Relaxed structures from a DFT study of interstitial H in amorphous In-Zn oxide (In:Zn = 2:1)

They can include metastable forms and reference structures, such as a clean host or a free molecule. Learned potentials proposed many of the starting structures, and made any amorphous part.

A periodic cell (HIn48O96Zn24, charge +1), relaxed in HSE06:
169
Lattice="13.0295 0 0 0 13.0295 0 0 0 13.0295" pbc="T T T"
In 8.979 6.289 0.133
O 0.401 11.764 0.064
O 0.256 2.188 0.183
O 10.951 5.368 0.308
O 9.41 2.693 0.371
O 6.836 6.241 0.545
O 0.393 6.725 0.62
In 7.69 1.605 0.802
In 2.211 2.175 0.77
Zn 1.753 5.28 0.766
O 10.136 7.977 0.795
O 3.244 6.594 0.962
O 8.104 9.753 0.995
In 12.294 10.33 0.983
Zn 2.069 11.848 1.031
O 4.302 1.892 1.069
In 12.417 0.549 1.216
In 6.494 8.34 1.235
O 5.344 10.252 1.154
In 1.754 8.252 1.429
Zn 4.817 13.009 1.388
In 10.695 3.739 1.646
In 6.966 4.479 1.647
O 6.847 12.718 1.608
In 11.682 6.85 1.774
O 1.551 0.519 1.941
O 2.31 3.917 1.965
O 11.502 11.867 2.054
O 8.909 5.084 2.164
O 12.769 8.815 2.269
O 2.277 10.267 2.265
O 11.495 2.008 2.481
O 6.768 2.485 2.51
Zn 9.279 9.028 2.472
Zn 4.73 2.84 2.695
O 5.342 4.772 2.921
O 11.803 5.043 2.894
In 3.917 6.388 2.884
O 7.814 7.806 2.968
O 5.092 8.113 3.035
In 4.358 10.242 2.957
O 4.28 12.42 3.164
O 8.966 0.458 3.4
O 2.087 7.362 3.358
O 10.533 7.698 3.437
In 7.598 11.851 3.438
Zn 2.644 0.431 3.582
Zn 10.486 12.007 3.626
Zn 2.27 3.815 3.872
In 9.007 6.252 3.925
O 9.234 10.524 3.888
O 3.379 2.24 3.977
Zn 1.686 10.722 4.133
O 6.206 10.458 4.154
In 10.52 1.751 4.282
In 7.384 1.829 4.411
In 12.17 8.629 4.355
O 8.935 3.11 4.606
In 6.576 8.373 4.569
O 3.574 5.473 4.752
In 12.127 4.803 4.899
O 3.554 10.379 4.913
O 1.517 12.528 4.863
In 5.558 4.951 5.133
O 7.146 6.286 5.121
Zn 5.097 11.938 5.132
O 11.309 13.012 5.068
In 1.744 6.544 5.231
O 6.901 12.978 5.179
O 1.192 4.45 5.309
O 12.695 6.819 5.335
O 0.672 9.599 5.303
O 5.852 2.931 5.479
O 10.194 5.685 5.591
Zn 0.043 0.462 5.679
Zn 4.157 1.944 5.693
O 11.462 3.033 5.659
Zn 9.258 9.862 5.838
O 11.055 9.168 6.087
O 4.074 0.13 6.205
O 7.732 8.691 6.259
In 9.6 3.771 6.503
In 3.206 9.181 6.489
Zn 2.394 12.325 6.635
O 1.024 1.741 6.782
In 11.133 7.173 6.938
O 5.007 8.285 6.924
Zn 10.705 12.596 7.02
O 9.376 1.035 7.116
O 2.349 7.354 7.051
O 7.759 4.325 7.183
O 5.418 5.397 7.25
O 9.187 11.252 7.23
In 7.643 12.801 7.241
In 1.596 3.739 7.342
In 7.482 6.378 7.335
In 12.932 10.104 7.269
O 3.682 2.877 7.43
Zn 6.427 9.565 7.419
O 12.626 12.215 7.367
O 2.056 10.539 7.482
O 5.816 11.454 7.59
In 6.05 3.353 7.762
O 12.972 5.165 7.75
O 6.36 1.306 7.951
H 3.387 2.133 7.976
O 9.393 6.864 8.008
Zn 4.672 0.189 8.075
O 12.572 8.16 8.108
In 4.116 6.675 8.217
O 10.186 3.77 8.452
Zn 0.982 6.669 8.542
In 0.668 0.799 8.614
O 2.673 13.026 8.653
Zn 9.977 1.825 8.755
O 2.656 5.223 8.761
In 12.099 3.832 9.056
O 7.129 9.578 9.248
O 11.893 1.654 9.298
In 9.114 10.702 9.341
O 1.159 2.987 9.369
Zn 2.109 10.889 9.376
O 7.765 12.42 9.442
O 6.962 6.479 9.571
O 0.259 10.378 9.692
In 5.859 11.332 9.752
O 6.168 3.218 9.858
O 10.695 12.037 9.861
In 9.277 6.868 10.046
O 4.202 7.788 9.962
O 10.087 9.004 10.011
O 5.082 0.268 10.131
In 6.943 1.298 10.156
In 12.223 8.573 10.218
O 9.013 1.899 10.442
O 0.915 7.282 10.411
In 2.634 4.06 10.528
O 3.629 10.976 10.456
O 0.919 0.213 10.701
O 11.273 6.725 10.691
In 6.322 8.249 10.665
In 3.139 0.126 10.952
In 6.687 4.807 11.01
Zn 2.557 8.006 10.983
O 11.675 3.768 11.12
In 12.416 11.714 11.115
In 9.541 0.045 11.304
In 12.647 1.873 11.314
O 8.724 5.105 11.374
Zn 9.717 3.415 11.548
O 3.127 2.229 11.645
O 4.55 4.812 11.561
O 6.063 10.458 11.578
O 8.254 7.8 11.692
O 8.899 11.141 11.779
In 12.551 5.652 11.874
O 1.372 4.713 11.989
O 7.501 0.421 12.139
O 11.713 9.813 12.102
O 11.383 0.377 12.244
In 9.632 9.292 12.226
Zn 4.8 2.919 12.437
In 4.141 10.176 12.426
O 5.291 8.123 12.483
Zn 4.566 6.384 12.625
O 2.403 9.046 12.605
O 6.634 3.361 12.857
O 3.62 12.284 12.937
In 7.206 11.384 13.028

A periodic cell (HIn48O96Zn24, charge -1), relaxed in r2SCAN:
169
Lattice="13.0295 0 0 0 13.0295 0 0 0 13.0295" pbc="T T T"
In 9.005 6.312 0.118
O 0.213 2.289 0.231
O 0.308 11.776 0.228
O 10.993 5.366 0.305
O 9.372 2.756 0.425
O 6.888 6.272 0.565
O 0.417 6.762 0.579
In 2.221 2.287 0.707
Zn 1.734 5.318 0.773
O 10.185 7.938 0.75
O 3.235 6.637 0.922
O 8.023 9.672 0.872
O 4.315 1.958 1.006
In 12.212 10.264 1.027
O 5.305 10.233 1.144
Zn 2.068 11.879 1.069
In 8.041 1.311 1.17
In 6.473 8.304 1.249
Zn 4.808 0.057 1.342
In 12.505 0.627 1.317
In 1.786 8.288 1.437
In 7.023 4.411 1.544
In 10.726 3.795 1.672
O 6.784 12.602 1.677
In 11.725 6.865 1.784
O 10.441 10.729 1.85
O 1.636 0.617 1.888
O 2.338 3.99 1.993
O 8.942 5.098 2.175
O 12.861 8.785 2.316
O 2.289 10.296 2.266
Zn 9.349 9.186 2.433
O 11.518 2.093 2.526
O 6.771 2.452 2.459
H 12.103 12.417 2.611
Zn 4.733 2.861 2.657
In 3.947 6.361 2.836
O 5.39 4.764 2.868
O 11.924 5.055 2.905
O 7.888 7.947 2.998
O 5.101 8.114 3.039
In 4.386 10.342 2.987
O 8.957 0.496 3.075
O 4.24 12.476 3.066
O 2.141 7.351 3.367
O 10.566 7.723 3.421
Zn 10.544 11.847 3.425
In 7.574 11.83 3.517
Zn 2.662 0.451 3.57
Zn 2.294 3.823 3.903
In 9.033 6.323 3.907
O 3.404 2.249 3.967
Zn 1.663 10.754 4.102
O 9.14 10.615 4.167
In 10.492 1.674 4.254
O 6.154 10.464 4.282
In 7.316 1.869 4.411
In 12.183 8.604 4.391
O 8.944 3.055 4.572
In 6.58 8.382 4.59
O 3.575 5.406 4.713
O 1.464 12.556 4.795
In 12.149 4.736 4.928
O 3.527 10.48 4.923
O 11.207 12.888 4.993
In 5.589 4.962 5.094
O 7.165 6.291 5.051
In 1.778 6.489 5.233
O 6.943 13.019 5.186
O 12.742 6.774 5.306
O 0.721 9.591 5.31
O 5.841 2.946 5.429
O 1.231 4.36 5.428
Zn 5.162 11.766 5.547
Zn 12.977 0.401 5.636
O 10.214 5.63 5.561
Zn 4.181 1.927 5.685
O 11.473 2.936 5.669
Zn 9.272 9.813 5.966
O 11.084 9.115 6.147
O 4.083 0.141 6.312
O 7.754 8.566 6.338
In 3.076 9.22 6.429
In 9.575 3.733 6.482
Zn 2.339 12.463 6.608
O 1.101 1.545 6.757
O 4.938 8.347 6.836
In 11.269 7.023 7.035
O 2.317 7.371 7.047
Zn 10.622 12.558 6.966
O 9.361 1.045 7.094
O 7.717 4.34 7.106
O 5.425 5.488 7.198
In 1.901 3.496 7.324
In 7.519 6.419 7.295
In 12.885 10.125 7.271
O 9.158 11.249 7.314
O 12.53 12.232 7.343
In 7.597 12.833 7.28
Zn 6.428 9.499 7.417
O 2.003 10.651 7.443
O 5.895 11.378 7.436
O 3.874 2.754 7.49
In 5.981 3.414 7.768
O 12.663 5.417 7.758
O 6.363 1.358 7.987
O 9.443 6.814 8.006
O 12.651 8.22 8.149
Zn 4.367 0.837 8.206
In 4.11 6.736 8.175
O 10.136 3.721 8.44
Zn 0.981 6.651 8.532
In 0.569 0.757 8.65
O 2.618 5.229 8.662
O 2.559 -0.001 8.781
Zn 9.946 1.788 8.767
In 12.076 3.871 8.994
O 7.087 9.636 9.233
O 11.851 1.671 9.324
O 1.104 3.052 9.267
Zn 2.094 10.95 9.34
In 9.064 10.746 9.425
O 6.932 6.533 9.542
O 7.678 12.469 9.477
In 5.721 11.421 9.629
O 0.264 10.452 9.72
O 6.151 3.279 9.866
O 4.163 7.843 9.931
O 10.687 12.111 9.926
In 9.284 6.923 10.036
O 10.091 9.036 9.996
O 5.014 0.383 10.145
In 6.924 1.358 10.216
In 12.235 8.606 10.233
O 0.923 7.234 10.428
O 3.624 10.987 10.406
O 9.005 1.919 10.469
In 2.61 4.103 10.478
O 11.277 6.758 10.691
In 6.33 8.322 10.667
O 0.832 0.275 10.815
In 3.068 0.16 10.982
In 6.672 4.894 11.005
Zn 2.53 8.06 10.951
O 11.632 3.803 11.086
In 12.389 11.726 11.194
O 8.751 5.146 11.347
In 9.516 0.073 11.388
In 12.54 1.912 11.378
O 4.444 4.883 11.451
O 6.006 10.538 11.502
O 3.102 2.28 11.619
Zn 9.667 3.442 11.571
O 8.245 7.837 11.662
O 8.85 11.127 11.706
In 12.563 5.672 11.851
O 1.36 4.66 12.011
O 11.752 9.798 12.07
O 7.569 0.45 12.303
In 9.631 9.325 12.289
O 11.338 0.406 12.387
Zn 4.82 2.951 12.356
In 4.124 10.196 12.404
Zn 4.431 6.453 12.473
O 5.257 8.139 12.456
O 2.357 9.097 12.568
O 6.587 3.527 12.709
O 3.579 12.306 12.912
In 7.157 11.358 13.013

A periodic cell (HIn48O96Zn24, charge -1), relaxed in HSE06:
169
Lattice="13.0295 0 0 0 13.0295 0 0 0 13.0295" pbc="T T T"
In 9.012 6.321 0.093
O 0.242 2.262 0.209
O 0.294 11.764 0.23
O 10.975 5.363 0.302
O 9.352 2.766 0.439
O 6.953 6.298 0.609
O 0.409 6.751 0.573
In 2.232 2.26 0.715
O 10.187 7.937 0.73
Zn 1.731 5.304 0.756
O 3.236 6.621 0.915
O 8.026 9.669 0.858
O 4.321 1.952 1
In 12.203 10.258 1.024
Zn 2.055 11.86 1.072
In 8.056 1.302 1.192
In 6.483 8.308 1.241
O 5.294 10.208 1.159
Zn 4.803 0.039 1.341
In 12.506 0.637 1.31
In 1.782 8.274 1.442
In 7.036 4.422 1.544
In 10.698 3.811 1.68
O 6.787 12.587 1.681
In 11.722 6.863 1.762
O 1.637 0.607 1.886
O 10.468 10.722 1.889
O 2.32 3.966 1.977
O 8.942 5.074 2.211
O 12.861 8.776 2.295
O 2.296 10.276 2.275
Zn 9.361 9.185 2.412
O 11.498 2.108 2.503
O 6.792 2.455 2.461
Zn 4.75 2.861 2.645
H 12.107 12.451 2.595
In 3.967 6.369 2.819
O 5.399 4.766 2.855
O 11.919 5.064 2.893
O 7.915 7.952 2.995
O 5.131 8.099 3.045
In 4.381 10.326 2.994
O 8.956 0.495 3.075
O 4.229 12.449 3.061
O 2.157 7.335 3.355
O 10.577 7.703 3.396
Zn 10.501 11.871 3.435
In 7.55 11.841 3.527
Zn 2.666 0.45 3.565
Zn 2.316 3.823 3.895
In 9.039 6.327 3.898
O 3.423 2.246 3.964
Zn 1.681 10.733 4.12
In 10.516 1.695 4.246
O 9.1 10.629 4.175
O 6.144 10.462 4.284
In 7.324 1.873 4.411
In 12.169 8.578 4.376
O 8.954 3.02 4.607
In 6.627 8.397 4.556
O 3.59 5.413 4.687
O 1.484 12.546 4.8
In 12.16 4.761 4.907
O 3.533 10.415 4.941
O 7.164 6.298 5.041
O 11.204 12.914 4.989
In 5.592 4.974 5.087
O 6.944 0.003 5.187
In 1.797 6.488 5.222
O 12.765 6.771 5.301
O 0.645 9.625 5.284
O 5.86 2.966 5.416
O 1.25 4.365 5.435
O 10.22 5.65 5.547
Zn 12.987 0.36 5.637
O 11.478 2.978 5.639
Zn 5.162 11.749 5.563
Zn 4.218 1.916 5.676
Zn 9.256 9.81 5.969
O 11.051 9.07 6.119
O 4.089 0.134 6.313
O 7.716 8.563 6.338
In 9.59 3.77 6.471
In 3.11 9.222 6.499
Zn 2.34 12.473 6.618
O 1.099 1.526 6.769
In 11.253 7.035 7.035
O 2.32 7.367 7.03
O 4.91 8.355 6.997
Zn 10.61 12.545 6.96
O 9.353 1.009 7.125
O 7.727 4.353 7.101
O 5.423 5.489 7.195
In 12.879 10.122 7.232
In 1.921 3.474 7.312
In 7.506 6.418 7.292
O 9.147 11.232 7.331
O 12.521 12.21 7.343
In 7.594 12.826 7.286
O 1.987 10.644 7.44
O 3.89 2.755 7.472
Zn 6.431 9.501 7.453
O 5.903 11.384 7.455
In 6.001 3.416 7.754
O 12.614 5.453 7.793
O 6.371 1.363 7.979
O 9.426 6.813 8.005
O 12.619 8.258 8.137
Zn 4.373 0.842 8.204
In 4.103 6.709 8.213
O 10.16 3.699 8.409
Zn 0.965 6.669 8.513
In 0.569 0.76 8.656
O 2.615 5.213 8.654
O 2.555 0.003 8.789
Zn 9.954 1.784 8.772
In 12.081 3.867 8.99
O 1.103 3.063 9.235
O 11.866 1.673 9.331
O 7.073 9.648 9.274
Zn 2.082 10.973 9.339
In 9.064 10.761 9.439
O 6.918 6.53 9.545
O 7.667 12.468 9.483
In 5.722 11.425 9.653
O 6.189 3.276 9.846
O 0.272 10.456 9.767
In 9.29 6.929 10.027
O 4.147 7.768 9.994
O 10.085 9.048 9.986
O 10.682 12.114 9.952
O 5.019 0.389 10.144
In 6.934 1.354 10.19
In 12.222 8.627 10.223
O 0.898 7.27 10.396
O 3.629 10.985 10.403
O 9.002 1.906 10.473
In 2.591 4.102 10.472
O 11.263 6.793 10.726
In 6.33 8.306 10.669
O 0.831 0.276 10.809
In 3.074 0.162 10.983
In 6.672 4.889 10.985
Zn 2.49 8.083 10.956
O 11.636 3.801 11.076
In 12.389 11.73 11.204
O 8.745 5.152 11.333
In 9.521 0.074 11.404
In 12.535 1.907 11.376
O 4.432 4.878 11.423
O 5.999 10.569 11.53
O 3.089 2.282 11.617
Zn 9.655 3.441 11.578
O 8.255 7.836 11.639
O 8.857 11.127 11.712
In 12.54 5.677 11.847
O 1.343 4.698 11.973
O 11.732 9.809 12.075
O 7.604 0.447 12.333
In 9.629 9.318 12.266
O 11.339 0.418 12.389
Zn 4.803 2.98 12.361
Zn 4.388 6.474 12.422
In 4.133 10.199 12.412
O 5.29 8.126 12.456
O 2.387 9.089 12.594
O 6.563 3.587 12.712
O 3.564 12.298 12.906
In 7.178 11.36 13.017

A periodic cell (HIn48O96Zn24, charge -1), relaxed in r2SCAN:
169
Lattice="13.0295 0 0 0 13.0295 0 0 0 13.0295" pbc="T T T"
O 0.297 2.119 0.128
In 8.962 6.217 0.117
O 0.361 11.795 0.094
O 9.461 2.597 0.217
O 10.95 5.29 0.317
O 6.765 6.195 0.404
In 2.275 1.847 0.604
O 0.373 6.639 0.708
In 7.659 1.705 0.813
Zn 1.847 5.226 0.768
O 10.075 7.951 0.783
O 3.165 6.698 0.973
O 8.081 9.835 1.001
In 12.257 10.344 0.998
In 6.649 8.272 1.116
O 5.247 10.898 1.053
Zn 2.001 11.783 1.133
In 12.354 0.566 1.19
O 4.353 1.83 1.15
Zn 4.864 12.955 1.403
In 1.686 8.252 1.486
In 10.507 3.688 1.64
O 6.987 12.85 1.638
In 6.675 4.578 1.737
O 2.371 3.679 1.774
In 11.613 6.84 1.755
O 8.716 5.013 1.985
O 11.417 11.883 2.03
O 1.472 0.484 2.055
O 12.751 8.813 2.277
O 2.325 10.229 2.371
O 11.551 2.093 2.509
O 6.709 2.619 2.52
Zn 9.231 9.069 2.51
O 5.145 8.421 2.608
Zn 4.235 3.047 2.664
In 3.938 6.751 2.93
O 7.825 7.726 2.86
O 4.963 4.895 3.022
In 4.465 10.435 2.978
O 11.154 5.152 3.075
O 4.282 12.535 3.217
O 9.091 0.459 3.431
Zn 1.434 3.33 3.401
O 1.964 7.153 3.435
O 10.483 7.763 3.419
In 7.634 11.959 3.477
Zn 2.636 0.394 3.673
Zn 10.529 11.998 3.682
In 9.112 6.082 3.793
O 9.249 10.534 3.916
O 3.039 2.347 4.093
O 6.292 10.481 4.191
In 10.527 1.735 4.332
Zn 1.792 10.558 4.269
In 7.262 2.041 4.437
In 6.47 8.231 4.411
In 12.141 8.527 4.367
O 8.96 3.178 4.54
In 12.526 4.51 4.532
O 7.159 6.069 4.84
O 1.59 12.377 4.945
H 2.78 4.073 5.007
O 4.557 7.238 4.975
O 3.688 10.306 5.027
O 11.443 13.014 5.068
O 6.939 0.095 5.173
In 5.248 5.184 5.245
O 12.592 6.581 5.311
O 0.735 9.334 5.304
O 5.71 3.113 5.423
In 1.653 6.622 5.414
Zn 5.304 11.8 5.502
O 11.491 3.111 5.622
O 2.943 4.803 5.634
Zn 0.181 0.433 5.703
Zn 4.116 1.967 5.682
O 9.813 5.88 5.774
Zn 9.23 9.827 5.809
O 7.699 8.528 6.123
O 11.056 9.145 6.1
O 4.15 0.138 6.26
In 9.678 3.811 6.448
In 3.517 8.918 6.524
Zn 2.602 12.088 6.642
O 1.081 1.812 6.778
In 7.752 6.296 6.898
In 11.047 7.145 6.937
Zn 10.787 12.56 7.02
O 9.512 1.06 7.055
O 2.405 7.285 7.183
O 9.228 11.25 7.18
In 7.712 12.888 7.216
O 7.867 4.243 7.292
O 5.602 5.569 7.297
In 13.026 9.981 7.269
O 2.148 10.318 7.428
O 6.053 11.34 7.376
O 12.684 12.118 7.352
Zn 6.638 9.438 7.452
O 3.977 2.687 7.579
In 2.125 3.634 7.558
O 0.455 5.004 7.606
In 6.027 3.465 7.803
O 4.982 8.508 7.876
O 6.481 1.406 7.957
Zn 4.444 0.798 8.134
O 9.276 7.036 8.105
O 12.56 8.006 8.104
O 10.401 3.913 8.374
In 0.701 0.719 8.546
Zn 1.17 6.591 8.59
O 2.608 12.834 8.622
Zn 10.034 1.945 8.677
In 4.495 6.636 8.753
In 12.35 3.766 8.858
O 2.956 5.185 8.962
O 11.94 1.644 9.184
O 7.24 9.633 9.291
Zn 2.151 10.777 9.292
In 9.118 10.755 9.327
O 7.772 12.477 9.412
O 1.27 2.913 9.489
In 5.818 11.405 9.549
O 0.282 10.279 9.682
O 10.711 12.066 9.829
O 6.439 6.545 9.902
O 5.025 0.32 10.009
O 6.117 3.323 9.951
O 10.059 9.043 10.043
In 6.924 1.39 10.123
In 9.199 6.91 10.105
In 12.14 8.526 10.191
O 9.045 1.968 10.334
O 0.767 7.149 10.445
O 3.624 10.949 10.427
O 3.913 7.622 10.542
O 0.881 0.18 10.664
In 2.722 4.028 10.681
In 6.303 8.462 10.797
In 3.081 0.074 10.868
O 11.138 6.792 10.892
O 11.713 3.792 10.971
In 12.414 11.697 11.099
In 12.669 1.897 11.239
Zn 2.189 8.123 11.172
In 9.521 0.125 11.268
In 6.548 4.89 11.25
O 8.686 5.131 11.314
Zn 9.76 3.476 11.417
O 6.03 10.595 11.469
O 3.198 2.145 11.649
O 4.418 4.806 11.844
O 8.186 7.864 11.754
O 8.907 11.217 11.806
In 12.534 5.615 11.857
O 1.342 4.689 12.03
O 7.449 0.524 12.088
O 11.714 9.809 12.104
O 11.381 0.399 12.19
In 9.617 9.341 12.251
Zn 4.25 6.689 12.357
In 4.085 10.298 12.425
Zn 4.801 2.877 12.534
O 5.239 8.365 12.638
O 2.237 9.24 12.705
O 6.605 3.402 12.917
O 3.348 12.454 12.899
In 7.164 11.498 13.002

A periodic cell (HIn48O96Zn24, charge -1), relaxed in HSE06:
169
Lattice="13.0295 0 0 0 13.0295 0 0 0 13.0295" pbc="T T T"
O 0.35 2.072 0.101
In 8.963 6.212 0.109
O 0.373 11.774 0.09
O 9.459 2.611 0.222
O 10.942 5.296 0.309
O 6.793 6.188 0.426
In 2.322 1.738 0.579
O 0.357 6.63 0.728
In 7.671 1.692 0.79
Zn 1.833 5.21 0.766
O 10.047 7.953 0.775
O 3.167 6.68 0.987
O 8.016 9.813 1.003
In 12.268 10.346 0.998
O 5.135 10.963 0.992
In 6.655 8.226 1.141
In 12.371 0.575 1.195
O 4.387 1.913 1.189
Zn 1.997 11.791 1.157
Zn 4.85 13.014 1.421
In 1.678 8.227 1.508
In 10.488 3.706 1.637
O 6.977 12.831 1.627
O 2.31 3.637 1.748
In 6.7 4.548 1.732
In 11.592 6.852 1.739
O 8.723 5.036 1.994
O 11.454 11.886 2.028
O 1.427 0.493 2.105
O 12.749 8.813 2.267
O 2.326 10.227 2.372
O 11.539 2.112 2.484
O 6.844 2.614 2.501
Zn 9.208 9.074 2.508
O 5.142 8.446 2.599
Zn 4.112 3.14 2.656
In 3.961 6.761 2.925
O 7.813 7.733 2.896
O 4.987 4.902 3.001
In 4.457 10.454 2.961
O 11.144 5.167 3.056
O 4.265 12.539 3.219
O 9.111 0.437 3.415
Zn 1.369 3.291 3.373
O 10.488 7.767 3.398
O 1.999 7.167 3.45
In 7.637 11.973 3.47
Zn 2.627 0.412 3.69
Zn 10.532 12.002 3.66
In 9.115 6.106 3.794
O 9.233 10.546 3.898
O 3.006 2.373 4.121
O 6.28 10.502 4.167
In 10.531 1.733 4.303
Zn 1.799 10.581 4.269
In 7.263 2.043 4.432
In 6.456 8.242 4.42
In 12.134 8.524 4.364
In 12.488 4.528 4.519
O 8.966 3.134 4.577
O 7.183 6.058 4.85
O 4.597 7.205 4.946
H 2.804 4.013 5.009
O 3.69 10.274 5.026
O 1.61 12.394 4.978
O 11.444 13.028 5.059
O 6.964 0.103 5.171
In 5.277 5.18 5.245
O 12.595 6.592 5.302
O 0.648 9.447 5.287
O 5.72 3.115 5.406
In 1.649 6.509 5.376
Zn 5.317 11.799 5.503
O 11.485 3.11 5.59
O 2.959 4.761 5.616
Zn 0.182 0.427 5.717
Zn 4.128 1.968 5.683
O 9.829 5.872 5.767
Zn 9.199 9.826 5.791
O 7.663 8.533 6.127
O 11.003 9.117 6.064
O 4.171 0.137 6.265
In 9.694 3.804 6.448
In 3.475 8.909 6.526
Zn 2.616 12.095 6.661
O 1.074 1.814 6.81
In 7.761 6.271 6.89
In 11.022 7.171 6.921
Zn 10.783 12.557 6.982
O 9.511 1.039 7.086
O 2.341 7.291 7.101
O 9.225 11.244 7.175
In 7.722 12.892 7.217
O 7.883 4.231 7.284
O 5.621 5.561 7.302
In 0.006 9.998 7.263
O 6.065 11.346 7.397
O 12.677 12.115 7.364
Zn 6.598 9.424 7.471
O 2.149 10.316 7.453
O 3.998 2.691 7.577
In 2.143 3.623 7.575
O 0.475 4.982 7.615
In 6.049 3.457 7.801
O 4.942 8.479 7.857
O 6.498 1.4 7.968
Zn 4.458 0.799 8.139
O 9.27 7.004 8.108
O 12.52 8.05 8.082
O 10.436 3.881 8.357
In 0.709 0.716 8.558
Zn 1.162 6.602 8.551
O 2.615 12.837 8.632
Zn 10.054 1.93 8.696
In 4.523 6.626 8.784
In 12.373 3.746 8.863
O 2.984 5.191 8.958
O 11.961 1.637 9.206
O 7.249 9.631 9.295
In 9.14 10.746 9.296
Zn 2.135 10.818 9.312
O 7.801 12.468 9.416
O 1.288 2.926 9.485
In 5.888 11.426 9.563
O 0.27 10.286 9.704
O 6.171 3.319 9.934
O 6.415 6.544 9.93
O 10.704 12.035 9.878
O 5.044 0.297 10.011
O 10.061 9.045 10.036
In 6.943 1.388 10.124
In 9.239 6.9 10.104
In 12.137 8.542 10.174
O 9.06 1.936 10.354
O 0.748 7.169 10.393
O 3.901 7.636 10.555
O 3.531 11.004 10.551
O 0.882 0.175 10.655
In 2.722 4.043 10.678
In 6.351 8.454 10.81
In 3.091 0.101 10.889
O 11.156 6.809 10.897
O 11.731 3.785 10.972
In 12.422 11.694 11.117
In 12.66 1.875 11.249
In 6.565 4.873 11.239
Zn 2.16 8.093 11.172
In 9.52 0.093 11.288
O 8.695 5.136 11.305
Zn 9.765 3.464 11.421
O 6.012 10.568 11.451
O 3.226 2.184 11.618
O 8.216 7.851 11.728
O 4.442 4.817 11.818
In 12.523 5.612 11.856
O 8.886 11.211 11.86
O 1.358 4.771 11.995
O 7.442 0.511 12.084
O 11.696 9.814 12.122
O 11.378 0.394 12.204
In 9.617 9.342 12.239
Zn 4.247 6.685 12.355
In 4.084 10.19 12.407
Zn 4.795 2.92 12.552
O 5.277 8.343 12.639
O 2.244 9.184 12.731
O 6.621 3.409 12.908
In 7.125 11.479 13.007
O 3.235 12.724 12.983
